Relaxed surfaces of Hf5O9S (P21/c)

Miller indices refer to the conventional cell with roughly a = 26.8 Å, b = 5.2 Å, c = 5.3 Å, beta = 97.0°. A slab's termination, or an adsorbate's site, needn't be the most stable one. Unless it was free, the lattice is the bulk crystal's, which may come from another functional.

A (210) slab (60 Hf, 108 O and 12 S atoms), relaxed in r2SCAN:
180
Lattice="5.2299 0 0 1.8876 28.5065 0 0 0 29.4165" pbc="T T F"
O 1.653 7.074 7.333
O 0.287 1.351 7.401
Hf 5.572 5.65 7.574
O 3.746 9.599 7.593
O 0.923 10.254 7.626
S 2.723 14.614 7.799
O 5.945 16.89 7.785
O 4.302 4.054 7.943
Hf 4.072 0.086 7.998
O 4.426 24.611 8.022
O 1.61 4.356 8.242
Hf 2.087 8.863 8.21
O 3.699 18.535 8.365
Hf 5.089 15.313 8.517
O 1.8 27.159 8.735
O 4.491 27.388 8.722
Hf 2.342 17.205 8.885
Hf 4.243 22.817 8.903
Hf 0.386 2.627 8.95
Hf 4.778 10.416 9.035
O 4.654 6.337 9.103
O 2.809 21.327 9.087
O 3.79 1.482 9.282
O 5.354 21.159 9.345
Hf 5.59 25.622 9.317
Hf 3.162 4.757 9.59
O 5.967 23.637 9.721
O 0.716 8.839 9.834
S 2.461 11.553 9.754
S 5.116 13.124 9.816
O 3.844 16.084 9.946
Hf 3.941 19.714 9.912
O 3.33 8.864 10.049
O 1.168 1.083 10.075
O 1.194 15.776 10.116
O 2.139 18.58 10.362
Hf 3.153 27.554 10.405
O 1.812 3.476 10.546
Hf 2.41 14.054 10.484
O 3.306 23.358 10.517
O 4.421 3.505 10.58
Hf 1.576 21.991 10.647
Hf 4.734 7.478 10.88
O 2.947 6.181 10.969
O 1.799 25.936 10.966
O 4.406 25.88 10.962
Hf 2.942 1.803 11.184
O 4.876 18.35 11.249
O 4.903 28.315 11.405
Hf 2.262 9.801 11.633
Hf 5 16.35 11.705
O 2.921 20.627 11.7
O 5.605 5.812 11.836
O 5.584 20.809 11.89
S 4.904 10.735 12.027
O 3.593 14.679 12.1
Hf 3.129 24.557 12.14
Hf 1.441 19.065 12.224
Hf 0.454 3.837 12.308
O 0.961 8.204 12.287
O 6.7 23.327 12.327
O 2.32 28.043 12.254
O 6.149 14.644 12.361
O 3.586 8.088 12.491
Hf 5.83 26.845 12.529
O 1.495 17.055 12.669
O 4.277 2.169 12.763
S 2.287 12.204 12.755
O 1.664 2.105 12.85
Hf 2.134 6.575 12.925
O 2.211 4.559 13.23
Hf 4.917 13.22 13.17
O 4.037 23.019 13.159
Hf 4.14 20.974 13.409
O 4.087 16.694 13.508
O 4.539 25.475 13.527
Hf 2.351 15.458 13.712
O 1.911 25.481 13.655
Hf 0.389 0.746 13.93
O 2.719 19.343 13.95
Hf 4.871 8.771 14.009
O 5.336 19.282 14.046
O 4.831 4.279 14.088
Hf 5.782 23.753 14.077
O 5.752 28.109 14.116
Hf 3.079 3.031 14.353
S 2.249 9.733 14.404
O 5.833 21.761 14.504
O 0.795 7.008 14.581
O 3.381 6.928 14.723
O 3.737 14.078 14.694
O 1.093 13.998 14.835
O 3.172 27.752 14.913
S 4.868 11.272 15.013
Hf 4.039 17.975 15.063
O 2.286 16.727 15.328
O 3.253 21.403 15.3
Hf 3.223 25.759 15.339
O 1.782 1.724 15.37
Hf 2.247 12.235 15.408
O 4.399 1.663 15.467
Hf 1.499 20.259 15.486
Hf 4.767 5.548 15.705
O 1.864 24.031 15.762
O 3.03 4.312 15.908
O 4.466 24.037 15.89
Hf 2.978 0.032 16.007
Hf 2.201 7.785 16.246
O 4.907 16.447 16.187
O 4.968 26.493 16.258
Hf 4.983 14.431 16.492
O 5.454 18.901 16.566
O 0.393 3.95 16.747
S 4.83 8.802 16.661
O 2.84 18.836 16.654
O 3.532 12.917 16.926
Hf 3.175 22.667 16.887
O 0.968 6.362 17.056
O 0.927 12.802 17.13
Hf 1.433 17.169 17.108
O 2.305 26.186 17.09
Hf 0.447 1.941 17.192
O 1.455 21.469 17.162
O 3.524 6.327 17.317
Hf 5.876 24.955 17.277
S 2.214 10.271 17.39
O 1.534 0.197 17.526
O 1.513 15.193 17.58
O 4.196 0.379 17.717
Hf 2.117 4.655 17.711
Hf 4.856 11.205 17.783
O 4.102 21.198 18.011
O 2.241 2.656 18.168
Hf 4.175 19.203 18.232
O 4.171 14.824 18.448
Hf 2.384 13.528 18.536
O 1.976 23.576 18.45
O 4.599 23.632 18.454
O 2.696 17.501 18.837
Hf 2.199 27.521 18.769
Hf 4.708 6.952 18.932
O 5.305 17.53 18.87
O 5.699 26.155 18.899
Hf 5.852 21.958 19.012
O 4.978 2.426 19.055
O 0.694 5.23 19.3
O 5.95 19.923 19.341
O 3.788 12.142 19.367
Hf 3.177 1.292 19.505
O 3.273 4.921 19.47
S 2.002 7.882 19.601
O 1.171 12.167 19.582
S 4.656 9.453 19.663
O 3.038 25.875 19.695
Hf 3.956 16.249 19.826
O 3.327 19.524 20.134
Hf 3.415 23.89 20.099
O 3.651 28.353 20.072
O 2.464 14.669 20.314
O 6.196 28.186 20.329
Hf 2.34 10.589 20.382
Hf 4.775 3.801 20.531
Hf 1.502 18.379 20.466
Hf 4.762 26.695 20.513
O 4.514 22.125 20.695
O 1.975 22.353 20.681
Hf 2.029 5.693 20.899
O 3.418 2.471 21.051
Hf 5.03 12.142 21.207
O 5.507 16.65 21.175
Hf 3.046 20.92 21.418
O 4.579 24.901 21.395
O 2.816 16.952 21.474
O 1.172 4.116 21.632
S 4.394 6.391 21.618
O 0.965 10.752 21.79
O 3.371 11.407 21.824
Hf 1.545 15.356 21.843
O 1.6 19.655 22.016
O 5.465 13.932 22.084

A (111) slab (60 Hf, 108 O and 12 S atoms), relaxed in r2SCAN with the first 72 atoms held:
180
Lattice="7.3539 0 0 1.2575 27.2401 0 0 0 26.4029" pbc="T T F"
O 1.635 15.14 11.086
O 0.419 3.883 11.184
Hf 5.412 7.649 11.213
O 4.063 18.213 11.247
O 5.328 15.346 11.306
Hf 1.496 7.595 11.449
Hf 7.286 16.391 11.368
O 3.454 8.641 11.511
O 4.718 5.774 11.57
Hf 3.369 16.338 11.604
O 1.008 20.103 11.634
O 7.146 8.847 11.732
O 4.772 20.589 11.818
O 3.424 23.307 11.812
Hf 6.71 21.476 11.884
S 1.687 11.02 12.083
S 5.275 11 12.171
Hf 2.741 21.411 12.173
O 7.777 25.17 12.18
O 1.648 17.25 12.335
O 1.575 1.135 12.363
O 6.531 17.942 12.44
O 4.18 25.663 12.372
Hf 6.121 26.544 12.434
O 5.931 3.005 12.731
Hf 5.353 13.653 12.675
Hf 2.149 26.478 12.725
Hf 1.593 13.634 12.757
O 2.327 3.487 12.928
O 1.005 6.188 12.901
O 1.048 22.297 12.902
Hf 4.262 4.375 12.992
O 3.39 14.71 12.982
O 5.947 23.049 12.951
O 7.237 14.95 13.05
Hf 4.84 18.86 13.137
Hf 0.307 4.313 13.266
O 5.264 8.223 13.353
O 1.757 8.464 13.421
Hf 0.885 18.798 13.411
O 6.554 0.124 13.452
O 4.099 0.877 13.501
O 4.142 16.986 13.502
O 2.819 19.686 13.475
Hf 3.554 9.539 13.646
Hf 7.148 9.52 13.728
O 6.569 20.168 13.672
Hf 4.255 23.935 13.678
O 5.97 5.231 13.963
O 3.572 22.039 14.04
Hf 7.637 23.869 13.969
O 2.224 24.75 14.03
O 3.499 5.923 14.068
Hf 2.406 1.762 14.23
S 7.226 12.173 14.232
O 5.981 25.243 14.223
S 3.46 12.153 14.319
Hf 5.791 1.697 14.519
O 0.375 2.584 14.585
O 2.98 27.106 14.591
O 5.355 14.326 14.671
O 4.138 3.07 14.769
Hf 1.778 6.835 14.798
O 7.782 17.399 14.833
O 1.693 14.532 14.892
Hf 5.215 6.782 15.035
Hf 3.651 15.578 14.954
O 7.173 7.827 15.097
O 1.084 4.961 15.156
Hf 7.088 15.524 15.19
O 4.728 19.29 15.219
O 3.511 8.033 15.317
O 5.227 15.763 7.55
O 7.752 18.704 7.555
O 1.688 15.862 7.743
S 5.514 12.368 7.961
Hf 3.533 16.826 8.013
O 4.586 21.024 8
Hf 6.98 17 8.075
O 1.054 21.383 8.175
O 7.026 23.955 8.151
Hf 2.956 22.137 8.539
S 1.651 11.73 8.573
O 5.237 17.992 8.624
Hf 6.388 22.186 8.602
O 4.02 26.147 8.561
O 5.167 1.83 8.714
O 7.822 26.525 8.747
O 2.832 18.59 8.795
Hf 1.118 0.014 9.088
O 2.199 3.976 9.14
Hf 4.549 0.055 9.156
Hf 1.611 14.272 9.227
Hf 5.316 14.29 9.225
O 5.985 4.381 9.295
O 7.124 15.325 9.349
Hf 1.038 19.558 9.271
O 4.651 23.134 9.294
O 2.255 23.889 9.27
O 4.632 6.987 9.402
O 3.496 15.6 9.522
Hf 0.541 5.085 9.623
Hf 4.012 5.214 9.714
Hf 4.538 19.549 9.736
O 0.418 1.765 9.796
O 5.379 9.535 9.82
O 6.451 20.38 9.822
O 2.816 0.991 9.866
O 1.557 9.176 9.882
O 7.645 17.721 9.882
Hf 7.786 24.706 9.857
O 2.842 20.892 10.054
Hf 3.38 10.281 10.177
Hf 7.22 10.398 10.174
O 2.238 6.112 10.348
Hf 3.939 24.699 10.344
Hf 5.945 2.561 10.414
O 7.171 6.757 10.445
O 7.143 22.807 10.411
O 5.855 25.515 10.419
S 3.556 12.931 10.642
O 2.248 26.053 10.636
S 7.119 12.94 10.781
Hf 2.116 2.565 10.879
O 5.309 0.668 10.98
O 4.025 3.4 10.993
O 1.122 19.773 15.41
O 7.192 22.505 15.423
Hf 3.031 20.608 15.524
S 5.382 10.233 15.622
S 1.591 10.243 15.761
O 4.156 24.361 15.767
O 5.357 0.367 15.992
O 5.329 16.416 15.957
Hf 6.556 20.612 15.989
O 7.903 24.898 15.984
O 2.908 17.061 16.055
Hf 2.465 25.714 16.058
Hf 5.28 12.775 16.229
Hf 1.767 12.892 16.226
O 2.305 2.281 16.349
O 4.855 5.453 16.521
O 3.59 13.997 16.521
O 2.331 22.182 16.536
Hf 5.972 25.707 16.546
O 6.05 2.793 16.581
O 7.122 13.638 16.583
O 4.729 21.408 16.607
Hf 0.609 3.624 16.667
Hf 1.135 17.959 16.689
Hf 4.606 18.088 16.78
O 1.651 7.573 16.881
O 7.869 16.186 17.001
O 0.496 0.039 17.109
Hf 4.109 3.616 17.132
O 5.377 7.848 17.054
O 6.516 18.792 17.108
O 4.15 26.524 17.133
Hf 3.536 8.902 17.176
Hf 7.185 8.883 17.178
Hf 7.952 23.118 17.246
O 2.948 19.197 17.263
Hf 4.028 23.159 17.315
O 2.315 4.584 17.608
O 7.333 21.343 17.689
O 5.936 23.889 17.655
Hf 6.113 0.987 17.801
O 7.263 5.181 17.779
S 3.496 11.443 17.83
O 2.385 24.266 17.842
Hf 2.191 1.036 17.864
O 4.093 1.79 18.228
Hf 5.52 6.173 18.328
O 6.732 26.458 18.252
O 0.561 2.149 18.403
Hf 1.614 6.347 18.39
S 6.987 10.805 18.442
O 3.458 7.311 18.66
O 4.749 4.469 18.848
O 7.274 7.41 18.853

A (010) slab (40 Hf, 72 O and 8 S atoms), relaxed in r2SCAN with the first 42 atoms held:
120
Lattice="5.2299 0 0 1.8876 26.5652 0 0 0 25.2705" pbc="T T F"
Hf 3.957 1.134 11.133
Hf 3.122 6.203 11.145
Hf 6.674 22.636 11.135
Hf 2.291 17.563 11.172
Hf 2.264 11.384 11.284
S 4.865 12.483 11.28
S 2.253 14.082 11.406
Hf 4.853 15.181 11.402
Hf 4.827 9.002 11.513
Hf 3.995 20.362 11.541
Hf 0.443 3.929 11.551
Hf 3.161 25.431 11.553
O 3.899 2.904 12.163
O 3.077 7.951 12.185
O 2.248 19.312 12.203
O 6.618 24.405 12.164
O 2.671 0.262 12.593
O 1.841 5.324 12.601
O 0.999 10.285 12.561
O 3.633 16.529 12.6
O 5.388 21.756 12.591
O 0.056 0.262 12.677
O 4.456 5.324 12.67
O 3.614 10.285 12.71
O 6.248 16.529 12.67
O 2.773 21.756 12.679
O 1.284 2.904 13.108
O 5.692 7.951 13.086
O 4.863 19.312 13.068
O 4.003 24.405 13.107
Hf 3.058 3.929 13.72
Hf 6.61 20.362 13.73
Hf 5.776 25.431 13.718
Hf 2.212 9.002 13.757
S 4.868 14.082 13.865
Hf 2.238 15.181 13.869
Hf 4.879 11.384 13.987
S 2.25 12.483 13.991
Hf 1.342 1.134 14.138
Hf 0.507 6.203 14.126
Hf 4.906 17.563 14.098
Hf 4.059 22.636 14.136
O 5.167 0.127 7.726
O 4.263 5.23 7.747
O 0.797 7.872 7.734
O 3.731 9.953 7.739
O 2.687 21.661 7.72
O 1.211 16.399 7.786
O 5.215 19.326 7.768
O 4.25 24.429 7.844
O 1.507 2.9 7.864
Hf 2.155 9.012 8.642
S 4.572 13.991 8.558
Hf 6.645 20.43 8.648
Hf 3.07 3.907 8.666
S 1.959 12.242 8.717
Hf 5.805 25.43 8.657
Hf 5.592 6.288 8.825
Hf 5.161 17.664 8.832
Hf 1.191 1.218 8.853
Hf 4.542 11.293 8.896
Hf 2.036 15.051 8.891
Hf 3.924 22.765 8.85
O 3.361 2.073 9.409
O 6.094 23.606 9.408
O 2.412 7.29 9.567
O 1.607 18.637 9.559
O 3.459 16.335 9.797
O 1.682 4.879 9.909
O 0.753 9.91 9.919
O 5.233 21.331 9.9
O 4.402 26.351 9.942
O 4.274 4.729 10.211
O 3.392 10.024 10.233
O 6.08 16.304 10.24
O 2.605 21.209 10.204
O 7.005 26.259 10.201
O 4.903 7.244 10.436
O 0.575 2.162 10.516
O 4.156 18.635 10.498
O 3.295 23.672 10.518
O 3.19 2.162 14.754
O 2.288 7.244 14.835
O 1.541 18.635 14.773
O 5.91 23.672 14.752
O 0.777 10.024 15.038
O 3.465 16.304 15.031
O 1.659 4.729 15.059
O 5.22 21.209 15.067
O 4.39 26.259 15.069
O 7.017 26.351 15.329
O 4.297 4.879 15.362
O 3.368 9.91 15.352
O 2.618 21.331 15.37
O 6.074 16.335 15.474
O 5.027 7.29 15.704
O 4.222 18.637 15.712
O 0.746 2.073 15.861
O 3.479 23.606 15.862
Hf 3.806 1.218 16.417
Hf 2.977 6.288 16.445
Hf 1.927 11.293 16.375
Hf 4.651 15.051 16.379
Hf 2.546 17.664 16.439
Hf 6.539 22.765 16.42
Hf 0.456 3.907 16.605
Hf 4.77 9.012 16.628
S 4.574 12.242 16.553
Hf 4.03 20.43 16.622
Hf 3.19 25.43 16.614
S 1.957 13.991 16.713
O 4.122 2.9 17.406
O 6.865 24.429 17.427
O 2.552 0.127 17.545
O 1.648 5.23 17.524
O 3.412 7.872 17.537
O 1.116 9.953 17.532
O 3.826 16.399 17.484
O 2.6 19.326 17.503
O 5.302 21.661 17.55
